Relaxed point defects in Bi2Te2O7 (C2/m)

Each is one defect in a periodic cell, named by the atoms that it adds and removes. Nearby atoms may have rearranged, and its site needn't be the most stable one. Unless it was free, the lattice is the bulk crystal's, which may come from another functional.

One O vacancy (Bi12O41Te12), loosely relaxed in r2SCAN:
65
Lattice="-0.82 7.8369 5.7953 -0.82 -7.8369 5.7953 12.242 3.9185 -0.0689" pbc="T T T"
O 3.912 -0.024 1.221
O 6.149 1.351 1.161
O 7.918 3.92 1.181
O 10.257 2.533 1.347
Te 5.76 -0.052 2.383
Te 1.715 3.914 2.439
Te 9.764 3.981 2.461
O 7.709 -0.168 2.888
O 3.619 4.023 3.075
Te 9.672 0.021 3.301
Te 5.592 3.919 3.364
Te 1.303 0.208 3.508
O 11.476 4.154 3.505
O 5.318 -2.539 4.445
O 9.497 -1.495 4.428
O 11.604 0.065 4.396
O 5.38 5.465 4.441
O 3.432 0.029 4.45
O 9.332 1.429 4.517
O -0.634 3.877 4.487
O 7.454 3.922 4.524
O 1.21 6.446 4.455
O 9.271 6.549 4.536
O 5.274 2.497 4.58
O 1.19 -1.327 4.706
Bi 3.34 -6.114 5.686
Bi 7.343 -2.167 5.677
Bi 3.244 6.063 5.66
Bi 7.404 10.018 5.705
Bi -0.754 -5.624 5.753
Bi -0.82 -2.105 5.827
Bi 3.207 -1.723 5.75
Bi 3.314 1.75 5.791
Bi 7.337 2.14 5.848
Bi -0.736 5.61 5.825
Bi 11.243 6.021 5.761
Bi 7.272 5.683 5.853
O 1.285 5.101 6.851
O 1.294 -5.28 6.973
O 5.322 -1.431 6.966
O 9.32 5.401 7.004
O -0.961 -3.924 7.134
O 1.173 -2.396 7.146
O 9.361 -2.45 7.057
O 3.144 -0.018 7.128
O 5.181 1.544 7.051
O 1.089 2.244 7.113
O 9.309 2.409 7.068
O 5.193 6.25 7.088
O 11.214 7.77 7.082
O 7.213 3.91 7.195
Te 5.06 -0.004 8.178
Te 0.943 3.793 8.185
Te 9.134 3.918 8.202
O -1.088 0.01 8.275
O 7.06 0.204 8.313
O 2.899 3.637 8.587
Te 0.776 0.012 9.01
Te 8.939 0.044 9.052
Te 4.845 3.861 9.054
O 8.691 1.574 10.146
O 6.761 3.912 10.149
O 2.668 0.002 10.158
O 0.452 1.492 10.165
O 4.639 2.377 10.238

One O vacancy (Bi12O41Te12, charge -2), loosely relaxed in r2SCAN:
65
Lattice="-0.82 7.8369 5.7953 -0.82 -7.8369 5.7953 12.242 3.9185 -0.0689" pbc="T T T"
O 3.948 0.052 1.188
O 6.172 1.498 1.235
O 10.36 2.845 1.189
Te 10.318 4.391 2.345
Te 5.761 0.039 2.362
Te 1.766 3.796 2.455
O 7.716 -0.091 2.901
O 3.709 3.981 2.896
Te 9.662 0.098 3.303
Te 0.769 -0.466 3.439
Te 5.672 3.866 3.355
O 9.602 -1.612 4.082
O 11.58 0.057 4.398
O 5.177 -2.625 4.476
O 5.282 2.407 4.489
O -0.559 3.948 4.474
O 7.496 3.854 4.524
O 5.379 5.369 4.488
O 9.252 6.659 4.459
O 3.754 -0.182 4.628
O 1.027 1.091 4.57
O 1.285 6.423 4.552
O 9.277 1.188 4.803
O 1.349 -1.719 4.874
Bi 3.323 -6.041 5.576
Bi 7.244 -2.082 5.58
Bi 3.197 1.554 5.645
Bi -0.789 -5.664 5.707
Bi 3.309 6.1 5.693
Bi 11.346 6.104 5.704
Bi 7.32 5.649 5.805
Bi -0.71 5.679 5.807
Bi 7.402 10.192 5.828
Bi -0.816 -2.186 5.911
Bi 3.343 -1.833 5.882
Bi 7.289 2.121 5.944
O 1.35 -5.118 6.74
O 9.235 -2.169 6.684
O 6.856 -3.735 6.843
O 5.443 -1.28 6.995
O 1.386 5.071 6.992
O 9.347 5.329 6.981
O 5.263 6.392 7.011
O 11.182 7.84 7.044
O 5.076 1.655 7.109
O 1.008 2.251 7.133
O 9.277 2.448 7.143
O -0.954 -4.009 7.159
O 3.133 -0.032 7.238
O 7.107 3.949 7.18
O 1.024 -2.328 7.484
Te 5.024 0.106 8.211
O 7.071 0.496 8.334
Te 0.877 3.768 8.267
Te 9.037 3.967 8.277
O 10.992 3.908 8.697
Te 8.913 0.187 9.034
O 2.709 3.441 8.988
Te 0.735 -0.043 9.051
Te 4.753 3.804 9.071
O 6.649 3.939 10.035
O 2.672 -0.022 10.111
O 0.51 1.476 10.192
O 8.763 1.664 10.217
O 4.7 2.261 10.184

One O vacancy (Bi12O41Te12, charge -3, atomic moments summing to 0.6 μB), loosely relaxed in r2SCAN:
65
Lattice="-0.82 7.8369 5.7953 -0.82 -7.8369 5.7953 12.242 3.9185 -0.0689" pbc="T T T"
O 10.204 2.729 0.97
O 3.921 0.033 1.193
O 6.147 1.48 1.23
Te 10.411 4.238 2.235
Te 5.747 0.031 2.371
Te 1.767 3.774 2.459
O 7.701 -0.054 2.922
O 3.717 3.958 2.895
Te 9.659 0.114 3.297
Te 5.685 3.877 3.347
Te 0.694 -0.344 3.487
O 9.586 -1.593 4.083
O 5.166 -2.584 4.446
O 11.577 0.054 4.396
O 5.312 2.426 4.495
O -0.558 3.923 4.477
O 7.529 3.869 4.511
O 5.396 5.378 4.478
O 1.293 6.422 4.545
O 9.26 6.62 4.489
O 3.783 -0.121 4.681
O 1.178 1.224 4.775
O 9.295 1.223 4.78
O 1.357 -1.692 4.882
Bi 3.316 -6.042 5.591
Bi 7.232 -2.115 5.575
Bi 11.419 -1.757 5.637
Bi 3.196 1.606 5.726
Bi 3.292 6.091 5.693
Bi 7.377 10.139 5.734
Bi -0.806 2.165 5.774
Bi -0.768 5.698 5.818
Bi 7.354 5.653 5.8
Bi -0.765 -2.184 5.895
Bi 3.336 -1.793 5.885
Bi 7.294 2.121 5.926
O 9.226 -2.227 6.653
O 1.35 -5.147 6.757
O 6.809 -3.796 6.782
O 5.455 -1.31 7.024
O 1.388 5.097 6.959
O 9.348 5.319 7.002
O 5.26 6.389 7.023
O 11.19 7.875 7.049
O 9.287 2.444 7.14
O -0.943 -4.025 7.151
O 5.159 1.642 7.163
O 1 2.295 7.23
O 7.109 3.939 7.163
O 3.157 -0.012 7.286
O 1.028 -2.348 7.49
Te 5.065 0.086 8.237
O 7.109 0.415 8.347
Te 0.835 3.866 8.284
Te 9.029 3.948 8.28
O 10.979 3.912 8.74
Te 8.944 0.105 9.032
O 2.664 3.54 8.997
Te 4.699 3.833 9.038
Te 0.732 -0.031 9.061
O 6.609 3.926 9.983
O 2.667 -0.017 10.12
O 8.767 1.626 10.148
O 4.615 2.282 10.126
O 0.51 1.477 10.208

One O vacancy (Bi12O41Te12, charge -1, atomic moments summing to 0.6 μB), loosely relaxed in r2SCAN:
65
Lattice="-0.82 7.8369 5.7953 -0.82 -7.8369 5.7953 12.242 3.9185 -0.0689" pbc="T T T"
O 3.956 0.05 1.12
O 7.989 4.026 1.225
O 6.272 1.46 1.31
O 10.298 2.735 1.268
Te 5.74 0.022 2.407
Te 1.803 3.892 2.391
Te 9.749 4.143 2.419
O 3.788 4.083 2.727
Te 0.594 -0.208 3.277
O 7.561 -0.194 3.318
Te 5.683 3.923 3.295
Te 9.582 -0.039 3.37
O 11.545 -0.032 4.348
O 9.303 6.494 4.329
O 9.497 -1.614 4.414
O 5.258 -2.614 4.545
O 5.281 2.503 4.476
O -0.536 3.925 4.466
O 7.564 3.88 4.488
O 5.439 5.419 4.451
O 1.34 6.335 4.49
O 3.749 -0.095 4.564
O 1.018 1.22 4.564
O 9.352 1.343 4.633
O 1.231 -1.556 4.67
Bi 3.328 -6.047 5.564
Bi 7.301 -2.06 5.614
Bi 3.207 1.61 5.632
Bi 3.253 -1.768 5.749
Bi -0.657 5.674 5.732
Bi 3.346 6.099 5.663
Bi 7.473 10.07 5.741
Bi -0.696 -5.693 5.751
Bi -0.79 -2.177 5.8
Bi -0.815 2.185 5.771
Bi 7.36 5.64 5.799
Bi 7.293 2.138 5.867
O 1.383 -5.084 6.715
O 1.401 5.116 6.917
O 5.348 -1.382 6.974
O 5.114 1.6 7.034
O 5.318 6.406 7.037
O -0.898 -3.969 7.122
O 9.26 -2.21 7.086
O 9.34 2.478 7.102
O 7.098 3.924 7.129
O -0.988 3.973 7.12
O 9.374 5.36 7.12
O 3.099 -0.016 7.175
O 1.035 2.298 7.179
O 1.06 -2.265 7.351
Te 4.987 0.058 8.142
Te 0.852 3.866 8.235
O 7.075 0.34 8.256
Te 9.024 3.917 8.303
Te 8.898 0.108 8.983
O 2.743 3.564 9
O 10.884 3.864 9.027
Te 0.694 -0.037 9.075
Te 4.739 3.823 9.095
O 2.618 -0.012 10.036
O 4.715 2.262 10.186
O 6.679 3.938 10.157
O 0.503 1.461 10.257
O 8.672 1.52 10.256

One O vacancy (Bi12O41Te12, charge +1, atomic moments summing to 0.6 μB), loosely relaxed in r2SCAN:
65
Lattice="-0.82 7.8369 5.7953 -0.82 -7.8369 5.7953 12.242 3.9185 -0.0689" pbc="T T T"
O 5.979 1.547 1.296
O 10.141 2.432 1.275
O 1.907 2.39 1.382
O 7.987 3.922 1.378
O 3.865 0.001 1.468
Te 5.894 0.036 2.44
O 7.897 0.165 2.504
Te 1.657 3.906 2.512
Te 9.864 3.917 2.451
Te 9.77 0.034 3.232
O 3.516 3.718 3.224
Te 1.764 -0.001 3.294
Te 5.535 3.883 3.351
Te 9.564 7.797 3.365
O 3.455 -0.002 4.274
O 5.333 -2.454 4.444
O 1.324 -1.478 4.394
O 9.34 -1.366 4.44
O 1.307 1.446 4.431
O 9.477 1.528 4.378
O 7.487 3.922 4.372
O 9.428 6.229 4.414
O 1.15 6.333 4.428
O 11.471 7.811 4.383
O -0.603 -3.921 4.474
O 5.417 2.343 4.451
O 5.276 5.29 4.594
O 9.315 9.213 4.601
Bi 11.374 -1.716 5.737
Bi 3.286 1.832 5.723
Bi 7.419 2.179 5.716
Bi 7.337 5.71 5.683
Bi 11.376 9.567 5.724
Bi -0.789 -2.158 5.802
Bi 7.331 -2.182 5.799
Bi 3.287 -1.781 5.752
Bi -0.821 2.132 5.835
Bi 7.299 9.972 5.83
Bi 3.175 -6.107 5.871
Bi 3.257 6.057 5.902
O 3.066 0.025 6.93
O 1.273 2.531 6.908
O 9.434 2.502 6.899
O 9.38 5.498 7.002
O 5.261 6.442 6.999
O 1.293 -2.56 7.072
O 9.318 -2.418 7.093
O 5.253 -1.456 7.076
O 11.193 0.045 7.05
O 5.348 1.447 7.108
O -0.905 3.896 7.149
O 7.301 3.941 7.066
O 1.117 5.512 7.125
Te 9.196 3.962 8.089
Te 4.915 0.007 8.249
Te 1.037 3.933 8.168
O 3.052 4.058 8.215
O -1.023 0.077 8.251
O 6.704 -0.142 9.091
Te 0.755 -0.018 9.146
Te 4.876 3.915 9.084
O 4.406 2.497 10.234
O 6.719 3.895 10.306
O 2.593 -0.02 10.392
O 0.339 1.386 10.351

One O vacancy (Bi12O41Te12, charge +2), loosely relaxed in HSE06:
65
Lattice="-0.82 7.8369 5.7953 -0.82 -7.8369 5.7953 12.242 3.9185 -0.0689" pbc="T T T"
O 10.29 2.469 1.144
O 8.147 3.856 1.334
O 5.375 1.406 1.531
O 7.773 -0.008 2.165
Te 10.025 3.919 2.33
O -0.181 0.066 2.522
Te 1.669 3.949 2.46
Te 5.937 -0.021 2.604
Te 1.642 0.025 3.248
O 3.528 4.138 3.204
Te 9.806 0.004 3.277
Te 5.539 3.993 3.365
O 1.22 6.322 4.346
O 11.493 7.825 4.325
O 9.349 -1.455 4.368
O 1.293 -1.391 4.446
O 3.554 -0.004 4.416
O 11.506 0.025 4.369
O 9.287 1.441 4.358
O 1.352 1.482 4.41
O 7.465 4.001 4.41
O 5.341 5.489 4.521
O 9.418 6.329 4.473
O 9.457 9.35 4.498
O 5.324 -2.559 4.595
O 5.313 2.559 4.559
O 3.382 7.828 4.836
Bi 3.309 5.85 5.55
Bi 3.281 -5.877 5.566
Bi 3.226 -1.721 5.734
Bi 7.324 2.241 5.746
Bi 7.514 5.747 5.695
Bi 7.529 9.931 5.733
Bi 7.309 -2.25 5.792
Bi 11.378 -1.738 5.774
Bi 3.294 1.717 5.757
Bi 11.386 1.782 5.787
Bi -0.745 2.158 5.777
Bi -0.752 5.649 5.78
O 9.446 5.383 6.909
O 9.373 -2.405 7.013
O 11.195 0.019 7.025
O 9.354 2.407 6.979
O 1.218 -5.32 7.079
O 1.123 -2.44 7.061
O 5.381 -1.469 7.148
O 3.108 -0.017 7.052
O 5.359 1.432 7.113
O 1.22 2.444 7.09
O -0.954 3.904 7.059
O 7.328 3.977 7.118
O 1.335 5.316 7.112
O 4.59 6.395 7.3
Te 9.167 3.928 8.081
O -0.999 -0.063 8.168
Te 4.988 -0.011 8.271
Te 0.89 3.889 8.262
Te 0.719 -0.01 9.045
Te 8.798 0.004 9.145
O 2.7 3.685 9.13
O 6.772 0.037 9.154
Te 4.717 3.821 9.222
O 0.332 1.436 10.188
O 6.642 3.825 10.222
O 4.519 2.34 10.397

One O vacancy (Bi12O41Te12, charge +1, atomic moments summing to 0.7 μB), loosely relaxed in HSE06:
65
Lattice="-0.82 7.8369 5.7953 -0.82 -7.8369 5.7953 12.242 3.9185 -0.0689" pbc="T T T"
O 10.19 2.462 1.189
O 2.002 2.531 1.419
O 8.058 3.916 1.405
O 5.908 1.539 1.5
O 7.937 -0.23 2.282
Te 9.96 3.906 2.373
O -0.233 0.072 2.52
Te 6.085 0.012 2.557
Te 1.648 4.003 2.557
Te 1.598 0.021 3.236
Te 9.904 -0.033 3.291
O 3.489 4.15 3.305
Te 5.586 3.988 3.362
Te 9.574 7.809 3.369
O 9.369 1.442 4.315
O 1.214 6.208 4.294
O 1.268 -1.415 4.408
O 3.53 0.001 4.397
O 11.589 0.004 4.428
O 1.304 1.457 4.432
O 7.448 3.993 4.36
O 11.476 7.817 4.385
O 5.315 -2.531 4.535
O 9.422 -1.433 4.469
O 5.327 2.547 4.537
O 5.36 5.476 4.52
O 9.412 6.277 4.471
O 9.328 9.244 4.564
Bi 3.327 5.802 5.502
Bi 3.268 -1.72 5.719
Bi 3.279 1.732 5.731
Bi 7.314 2.223 5.74
Bi 7.496 5.738 5.714
Bi 11.407 9.57 5.742
Bi 7.283 -2.215 5.825
Bi 11.411 1.759 5.791
Bi -0.744 2.175 5.81
Bi 7.327 9.99 5.785
Bi 3.008 -6.148 5.907
Bi 11.287 -1.738 5.87
O 3.079 0.01 7.043
O 5.374 1.39 7.048
O 9.335 2.41 6.97
O 1.23 2.51 6.98
O 1.206 5.442 7.04
O 9.41 5.373 6.95
O 1.128 -2.445 7.102
O 9.308 -2.4 7.061
O 5.235 -1.498 7.125
O 11.138 0.044 7.068
O -0.928 3.926 7.129
O 7.273 3.953 7.053
O 4.725 6.555 7.12
Te 9.169 3.903 8.11
Te 4.93 0 8.25
Te 1.032 3.953 8.183
O -1.087 -0.062 8.319
O 2.998 3.919 8.395
O 6.756 -0.12 9.017
Te 0.739 -0.045 9.125
Te 4.834 3.887 9.119
O 4.536 2.408 10.225
O 6.732 3.904 10.329
O 2.533 -0.138 10.373
O 0.287 1.282 10.391

One O vacancy (Bi12O41Te12), relaxed in HSE06:
65
Lattice="-0.82 7.8369 5.7953 -0.82 -7.8369 5.7953 12.242 3.9185 -0.0689" pbc="T T T"
O 10.064 2.38 1.254
O 8.044 3.964 1.343
O 6.139 1.415 1.371
O 1.921 2.323 1.362
Te 9.911 3.906 2.359
O -0.302 -0.084 2.51
Te 1.788 3.861 2.459
Te 5.893 -0.013 2.572
O 3.713 3.714 2.753
Te 1.507 -0.01 3.295
Te 5.637 3.83 3.326
O 7.586 0.041 3.402
Te 9.731 0.007 3.397
O 5.341 -2.329 4.386
O 1.202 -1.477 4.434
O 11.526 -0.022 4.359
O 7.516 3.837 4.427
O 9.364 6.332 4.4
O 9.42 -1.465 4.532
O 3.424 0.006 4.459
O 1.135 1.412 4.46
O 9.487 1.513 4.499
O 5.357 2.346 4.464
O 5.3 5.251 4.505
O 1.207 6.485 4.522
O 11.52 7.852 4.49
O 9.268 9.227 4.491
Bi 3.291 -1.747 5.741
Bi 7.266 5.6 5.737
Bi 7.235 10.075 5.748
Bi -0.787 -2.184 5.85
Bi 7.365 -2.108 5.776
Bi 11.38 -1.798 5.777
Bi 3.3 1.731 5.759
Bi 7.39 2.125 5.773
Bi 11.386 6.115 5.805
Bi 11.286 9.585 5.816
Bi 3.114 -6.267 5.921
Bi 3.059 6.281 5.896
O 1.238 -2.557 7.048
O 9.362 -2.464 6.989
O 5.207 -1.514 7.023
O 5.223 1.459 7.019
O 1.162 2.52 7.037
O 9.4 2.49 6.983
O 9.269 5.462 7.042
O -0.974 -3.958 7.103
O 3.115 -0.015 7.103
O 7.205 3.883 7.082
O 1.065 5.471 7.086
O 11.214 7.861 7.147
O 5.361 6.419 7.159
Te 5.004 -0.025 8.169
Te 9.143 3.947 8.157
Te 0.958 3.963 8.23
O 7.003 -0.049 8.336
O -1.145 0.121 8.447
O 2.931 4.075 8.393
Te 0.795 0.045 9.104
Te 8.855 -0.014 9.098
Te 4.807 3.995 9.085
O 2.624 0.018 10.096
O 0.465 1.499 10.274
O 4.437 2.616 10.309
O 6.682 3.996 10.269

Sb in place of one Te atom (Bi12O42SbTe11, charge -1), loosely relaxed in r2SCAN:
66
Lattice="-0.82 7.8369 5.7953 -0.82 -7.8369 5.7953 12.242 3.9185 -0.0689" pbc="T T T"
O 7.901 3.905 1.113
O 3.948 -0.003 1.172
O 6.177 1.405 1.174
O 10.268 2.507 1.278
Te 5.778 -0.017 2.358
Te 9.826 3.917 2.472
O 7.698 -0.106 2.986
O 3.571 4.011 3.212
Sb 1.381 -0.001 3.284
Te 9.678 -0.016 3.26
Te 5.573 3.952 3.313
O 11.507 3.916 3.477
O 3.37 -0.002 4.33
O 11.611 0.009 4.327
O 11.582 7.831 4.292
O 9.498 -1.502 4.432
O 9.424 1.45 4.43
O 7.476 3.947 4.383
O 5.402 5.467 4.448
O 5.369 -2.448 4.451
O 1.261 -1.542 4.536
O 1.26 1.546 4.527
O 5.358 2.457 4.463
O 1.282 6.337 4.452
O 9.442 6.37 4.451
Bi 3.303 -6.074 5.645
Bi 3.294 6.064 5.645
Bi -0.776 -5.654 5.748
Bi 7.326 -2.187 5.679
Bi -0.761 -2.124 5.686
Bi 3.205 -1.738 5.665
Bi 3.203 1.742 5.668
Bi -0.755 2.12 5.677
Bi 7.324 2.183 5.737
Bi -0.761 5.659 5.742
Bi 7.364 5.696 5.741
Bi 7.368 9.989 5.667
O 1.332 -5.227 6.957
O 5.426 -1.395 7.027
O 3.111 -0.003 7.002
O -0.942 3.899 7.025
O 7.116 3.932 7.026
O 1.364 5.225 6.979
O 9.386 5.345 7.037
O 5.28 6.335 7.025
O -0.959 -3.9 7.055
O 9.419 -2.48 7.103
O 1.212 -2.371 7.131
O 5.343 1.484 7.063
O 1.239 2.374 7.148
O 9.354 2.475 7.061
Te 0.873 -3.886 8.212
Te 4.977 0.018 8.196
Te 0.89 3.886 8.231
Te 9.012 3.923 8.231
O 10.861 3.924 8.999
Te 0.639 0.005 9.098
Te 8.827 0.02 9.085
O 6.814 0.11 9.054
O 2.719 3.828 9.088
Te 4.747 3.892 9.087
O 2.563 0.005 10.082
O 6.657 3.896 10.065
O 8.697 1.527 10.243
O 4.591 2.372 10.227
O 0.463 1.492 10.271

Sb in place of one Te atom (Bi12O42SbTe11, charge +1), loosely relaxed in r2SCAN:
66
Lattice="-0.82 7.8369 5.7953 -0.82 -7.8369 5.7953 12.242 3.9185 -0.0689" pbc="T T T"
O 10.215 2.446 1.169
O 3.008 -0.03 1.369
O 5.659 1.533 1.601
O 8.202 3.958 1.552
O 1.825 2.185 1.766
O 0.033 0.092 2
Te 10.129 3.943 2.326
O 7.961 0.283 2.389
Te 1.648 3.933 2.609
Te 6.089 0.074 2.715
Sb 1.777 0.262 2.914
Te 9.938 0.037 3.262
O 3.457 3.687 3.433
Te 9.397 7.726 3.437
Te 5.52 3.903 3.467
O 1.504 -1.427 3.875
O 3.539 0.237 4.02
O 5.429 -2.326 4.346
O 1.272 6.341 4.324
O 11.332 7.776 4.313
O -0.58 -3.942 4.421
O 1.278 1.508 4.364
O 9.591 1.547 4.365
O 7.472 3.942 4.422
O 9.367 6.125 4.449
O 9.357 -1.33 4.456
O 5.436 2.385 4.599
O 5.255 5.306 4.706
O 9.126 9.094 4.714
Bi 3.275 -1.637 5.312
Bi 3.171 1.865 5.541
Bi 7.374 5.717 5.687
Bi 11.354 9.553 5.683
Bi -0.719 -2.198 5.792
Bi 11.296 -1.807 5.805
Bi -0.794 2.098 5.824
Bi 7.431 2.181 5.797
Bi 7.302 -2.163 5.852
Bi 7.287 9.993 5.942
Bi 3.019 -6.078 6.002
Bi 3.157 6.084 5.961
O 3.139 0.023 6.705
O 9.564 2.483 6.862
O 1.093 5.288 6.852
O 1.428 -2.833 6.969
O 9.387 -2.339 7.031
O 5.293 -1.555 7
O 11.225 0.007 7.017
O 1.211 2.438 7.04
O 9.451 5.492 7.037
O -0.989 3.893 7.102
O 5.585 1.35 7.229
O 7.417 3.896 7.153
O 5.037 6.575 7.215
O -0.85 0.069 8.12
Te 9.338 3.925 8.071
Te 4.894 -0.113 8.158
Te 0.948 3.945 8.172
O 2.961 4.163 8.365
Te 0.874 0.049 9.127
Te 4.792 3.888 9.149
O 6.54 -0.41 9.286
O 0.341 1.43 10.305
O 6.656 3.874 10.417
O 4.255 2.654 10.461
O 2.64 0.061 10.575

Sb in place of one Te atom (Bi12O42SbTe11, atomic moments summing to 0.8 μB), loosely relaxed in r2SCAN:
66
Lattice="-0.82 7.8369 5.7953 -0.82 -7.8369 5.7953 12.242 3.9185 -0.0689" pbc="T T T"
O 3.85 0.005 1.239
O 10.229 2.477 1.168
O 8.017 3.914 1.214
O 6.134 1.449 1.257
O 2.072 2.464 1.29
Te 9.873 3.922 2.331
Te 5.77 0.013 2.432
Te 1.686 3.912 2.449
O 11.775 3.933 2.968
O 7.608 0.02 3.222
O 3.547 3.955 3.214
Te 9.632 0.007 3.278
Te 5.562 3.939 3.299
Sb 1.55 0.008 3.35
O 3.408 0 4.341
O 11.544 -0.01 4.289
O 7.51 3.94 4.305
O 11.534 7.86 4.256
O 9.435 -1.478 4.449
O 9.465 1.525 4.405
O 9.464 6.329 4.415
O 5.355 -2.424 4.476
O 1.305 -1.553 4.515
O 1.322 1.58 4.503
O 5.384 2.45 4.466
O 5.389 5.425 4.473
O 1.302 6.327 4.49
Bi 11.428 9.619 5.636
Bi 3.252 -6.071 5.726
Bi -0.782 -2.166 5.717
Bi 7.328 -2.147 5.687
Bi 3.218 -1.777 5.724
Bi 11.412 -1.766 5.66
Bi 3.246 1.774 5.72
Bi -0.768 2.174 5.693
Bi 7.357 2.172 5.669
Bi 7.376 5.685 5.665
Bi 3.267 6.083 5.729
Bi 7.35 9.983 5.662
O -0.981 -3.922 7.024
O 9.386 -2.441 6.992
O 3.076 -0.001 6.992
O 9.435 2.469 7.032
O -0.971 3.929 6.993
O 7.184 3.928 6.972
O 9.46 5.35 7.003
O 1.236 -2.468 7.09
O 5.367 -1.459 7.105
O 5.378 1.425 7.053
O 1.261 2.486 7.085
O 1.266 5.39 7.094
O 5.321 6.417 7.053
Te 4.963 0.004 8.224
Te 0.863 3.937 8.238
Te 9.047 3.923 8.174
O 10.877 3.898 9.016
Te 0.655 0 9.139
O 6.772 0.02 9.099
Te 8.796 0.007 9.072
O 2.7 3.909 9.054
Te 4.718 3.92 9.11
O 6.643 3.918 10.13
O 2.567 0.005 10.161
O 8.628 1.51 10.235
O 0.462 1.492 10.304
O 4.545 2.415 10.259

One interstitial H atom (Bi12HO42Te12, charge +1), loosely relaxed in r2SCAN:
67
Lattice="-0.82 7.8369 5.7953 -0.82 -7.8369 5.7953 12.242 3.9185 -0.0689" pbc="T T T"
O 3.688 0.03 1.088
O 6.123 1.344 1.192
O 8.009 3.951 1.158
O 10.214 2.478 1.281
H 2.793 0.105 1.484
Te 9.79 3.938 2.419
Te 5.819 -0.027 2.462
Te 1.69 3.926 2.46
O 7.58 -0.176 3.2
Te 9.724 -0.017 3.321
O 11.577 3.784 3.405
Te 5.529 3.869 3.373
O 3.498 3.955 3.359
Te 1.32 -0.043 3.481
O 11.548 0.018 4.297
O 9.523 -1.562 4.408
O 3.3 -0.01 4.388
O 7.392 3.887 4.448
O 1.246 6.447 4.392
O 9.302 6.456 4.447
O 5.385 -2.443 4.451
O 9.38 1.403 4.524
O 5.311 2.354 4.485
O -0.63 3.897 4.547
O 5.34 5.405 4.48
O 1.262 -1.585 4.562
O 1.162 1.424 4.647
Bi 3.392 -6.018 5.52
Bi 3.284 6.027 5.55
Bi 7.378 -2.128 5.63
Bi 3.224 1.769 5.746
Bi 11.382 1.808 5.707
Bi 7.431 10.021 5.668
Bi -0.751 -5.665 5.759
Bi 3.309 -1.759 5.754
Bi 7.313 2.111 5.84
Bi -0.785 5.638 5.843
Bi 7.304 5.66 5.773
Bi 11.361 6.059 5.818
O 5.391 -1.357 6.873
O -0.979 -3.919 7.026
O 9.364 2.476 6.977
O 9.277 5.469 7.047
O 5.159 6.368 7.035
O 1.304 -5.312 7.05
O 9.508 -2.497 7.071
O 1.261 -2.435 7.146
O 3.197 0.004 7.082
O 5.225 1.612 7.078
O 1.176 2.437 7.139
O 7.219 3.913 7.148
O 1.268 5.31 7.1
O 11.203 7.846 7.117
Te 5.114 0.038 8.128
O 7.132 0.209 8.247
Te 9.126 3.938 8.157
O -1.058 0.111 8.253
Te 0.871 3.899 8.312
Te 0.783 0.026 8.965
Te 8.961 0.023 9.06
O 2.74 3.769 9.093
Te 4.775 3.906 9.075
O 6.691 3.917 10.08
O 2.772 -0.003 10.153
O 0.519 1.488 10.162
O 8.655 1.514 10.214
O 4.638 2.375 10.209

One interstitial H atom (Bi12HO42Te12, charge -1), loosely relaxed in r2SCAN:
67
Lattice="-0.82 7.8369 5.7953 -0.82 -7.8369 5.7953 12.242 3.9185 -0.0689" pbc="T T T"
O 6.166 1.431 1.117
O 10.289 2.475 1.238
O 7.945 3.868 1.171
O 4.029 0.033 1.278
Te 5.82 0.005 2.314
O 7.932 -0.088 2.449
Te 9.866 3.87 2.446
Te 1.646 3.925 2.458
Te 9.748 -0.007 3.189
O 3.543 3.925 3.315
Te 5.553 3.948 3.339
O 11.626 3.906 3.339
Te 1.502 -0.026 3.352
O 3.368 -0.139 4.177
O 11.578 7.822 4.258
O 9.466 -1.469 4.371
O 9.396 1.417 4.399
O 1.301 1.522 4.42
O 5.407 2.407 4.442
O 7.471 3.962 4.393
O 1.27 6.289 4.4
O -0.552 -3.907 4.478
O 5.409 -2.411 4.48
O 1.25 -1.495 4.548
O 5.367 5.451 4.483
O 9.448 6.378 4.484
Bi 3.303 -1.758 5.637
Bi 3.295 -6.073 5.667
Bi 7.375 -2.212 5.722
Bi 3.344 1.916 5.722
Bi -0.782 2.143 5.658
Bi -0.765 5.678 5.676
Bi 3.324 5.92 5.743
Bi 7.345 9.95 5.679
Bi -0.773 -5.668 5.753
Bi -0.768 -2.165 5.753
Bi 7.367 2.221 5.759
Bi 7.348 5.72 5.785
H 3.697 3.91 6.433
O 5.439 -1.38 7.013
O 3.179 -0.023 6.985
O -0.888 3.899 6.972
O 7.111 3.955 7.042
O 9.415 5.354 7.03
O 1.235 -5.348 7.084
O -1.004 -3.914 7.11
O 1.233 -2.48 7.076
O 9.399 -2.502 7.09
O 5.297 1.54 7.121
O 1.389 2.475 7.054
O 9.361 2.499 7.068
O 1.356 5.367 7.088
O 5.239 6.266 7.076
Te 4.913 0.01 8.186
Te 0.94 3.903 8.218
Te 9.034 3.949 8.255
Te 0.672 0.013 9.15
Te 8.786 0.01 9.073
O 6.798 0.098 9.066
Te 4.751 3.918 9.11
O 10.832 3.926 9.055
O 2.707 3.937 9.182
O 2.523 0.102 10.052
O 6.659 3.891 10.113
O 8.702 1.534 10.209
O 0.407 1.483 10.335
O 4.559 2.402 10.256
